Relaxed structures: CaPb2Br6

In CaPb2Br6, every Pb atom was replaced by Ge, Sr, Sn or Ba. Each began in the structure of CaPb2Br6, and the atoms and the lattice relaxed within its symmetry.

CaPb2Br6 (R-3m), relaxed in LDA (VASP):
{"group": "R-3m", "cell": {"a": 4.253, "c": 54.687}, "sites": [["Br", "6c", 0, 0, 0.079], ["Br", "6c", 0, 0, 0.192], ["Br", "6c", 0, 0, 0.3064], ["Ca", "3a", 0, 0, 0], ["Pb", "6c", 0, 0, 0.4435]]}

CaPb2Br6 (R-3m), relaxed in optB88-vdW (CP2K):
{"group": "R-3m", "cell": {"a": 4.434, "c": 55.152}, "sites": [["Br", "6c", 0, 0, 0.0784], ["Br", "6c", 0, 0, 0.1921], ["Br", "6c", 0, 0, 0.3066], ["Ca", "3a", 0, 0, 0], ["Pb", "6c", 0, 0, 0.4431]]}

CaGe2Br6 (R-3m), relaxed in rVV10 (our DFT code):
{"group": "R-3m", "cell": {"a": 4.125, "c": 56.166}, "sites": [["Br", "6c", 0, 0, 0.0831], ["Br", "6c", 0, 0, 0.1929], ["Br", "6c", 0, 0, 0.3042], ["Ca", "3a", 0, 0, 0], ["Ge", "6c", 0, 0, 0.4451]]}

CaGe2Br6 (R-3m), relaxed in LDA (SIESTA):
{"group": "R-3m", "cell": {"a": 4.001, "c": 54.295}, "sites": [["Br", "6c", 0, 0, 0.0827], ["Br", "6c", 0, 0, 0.1923], ["Br", "6c", 0, 0, 0.3035], ["Ca", "3a", 0, 0, 0], ["Ge", "6c", 0, 0, 0.4452]]}

CaSr2Br6 (R-3m), relaxed in rVV10 (our DFT code):
{"group": "R-3m", "cell": {"a": 4.464, "c": 54.756}, "sites": [["Br", "6c", 0, 0, 0.08], ["Br", "6c", 0, 0, 0.1935], ["Br", "6c", 0, 0, 0.3066], ["Ca", "3a", 0, 0, 0], ["Sr", "6c", 0, 0, 0.4432]]}

CaSr2Br6 (R-3m), relaxed in LDA (SIESTA):
{"group": "R-3m", "cell": {"a": 4.366, "c": 52.253}, "sites": [["Br", "6c", 0, 0, 0.0791], ["Br", "6c", 0, 0, 0.1929], ["Br", "6c", 0, 0, 0.3062], ["Ca", "3a", 0, 0, 0], ["Sr", "6c", 0, 0, 0.443]]}

CaSn2Br6 (R-3m), relaxed in rVV10 (our DFT code):
{"group": "R-3m", "cell": {"a": 4.323, "c": 56.032}, "sites": [["Br", "6c", 0, 0, 0.0797], ["Br", "6c", 0, 0, 0.1921], ["Br", "6c", 0, 0, 0.3059], ["Ca", "3a", 0, 0, 0], ["Sn", "6c", 0, 0, 0.4438]]}

CaSn2Br6 (R-3m), relaxed in LDA (SIESTA):
{"group": "R-3m", "cell": {"a": 4.2, "c": 54.007}, "sites": [["Br", "6c", 0, 0, 0.079], ["Br", "6c", 0, 0, 0.1913], ["Br", "6c", 0, 0, 0.3053], ["Ca", "3a", 0, 0, 0], ["Sn", "6c", 0, 0, 0.4438]]}

CaBa2Br6 (R-3m), unstable to distortion according to a learned potential, relaxed in rVV10 (our DFT code):
{"group": "R-3m", "cell": {"a": 4.773, "c": 51.563}, "sites": [["Ba", "6c", 0, 0, 0.441], ["Br", "6c", 0, 0, 0.0758], ["Br", "6c", 0, 0, 0.1936], ["Br", "6c", 0, 0, 0.3086], ["Ca", "3a", 0, 0, 0]]}

CaBa2Br6 (R-3m), unstable to distortion according to a learned potential, relaxed in LDA (VASP):
{"group": "R-3m", "cell": {"a": 4.69, "c": 49.5}, "sites": [["Ba", "6c", 0, 0, 0.4401], ["Br", "6c", 0, 0, 0.0751], ["Br", "6c", 0, 0, 0.1945], ["Br", "6c", 0, 0, 0.3092], ["Ca", "3a", 0, 0, 0]]}

CaSn2Br6 (R-3m), held on the lattice of CaPb2Br6, relaxed in r2SCAN+rVV10 (our DFT code):
{"group": "R-3m", "cell": {"a": 4.337, "c": 56.596}, "sites": [["Br", "6c", 0, 0, 0.0813], ["Br", "6c", 0, 0, 0.1935], ["Br", "6c", 0, 0, 0.3067], ["Ca", "3a", 0, 0, 0], ["Sn", "6c", 0, 0, 0.4439]]}

CaSn2Br6 (R-3m), held on the lattice of CaPb2Br6, relaxed in rVV10 (our DFT code):
{"group": "R-3m", "cell": {"a": 4.378, "c": 55.869}, "sites": [["Br", "6c", 0, 0, 0.0801], ["Br", "6c", 0, 0, 0.1924], ["Br", "6c", 0, 0, 0.3062], ["Ca", "3a", 0, 0, 0], ["Sn", "6c", 0, 0, 0.4438]]}

CaSn2Br6 (R-3m), held on the lattice of CaPb2Br6, relaxed in LDA (SIESTA):
{"group": "R-3m", "cell": {"a": 4.263, "c": 53.724}, "sites": [["Br", "6c", 0, 0, 0.0794], ["Br", "6c", 0, 0, 0.1917], ["Br", "6c", 0, 0, 0.3057], ["Ca", "3a", 0, 0, 0], ["Sn", "6c", 0, 0, 0.4438]]}
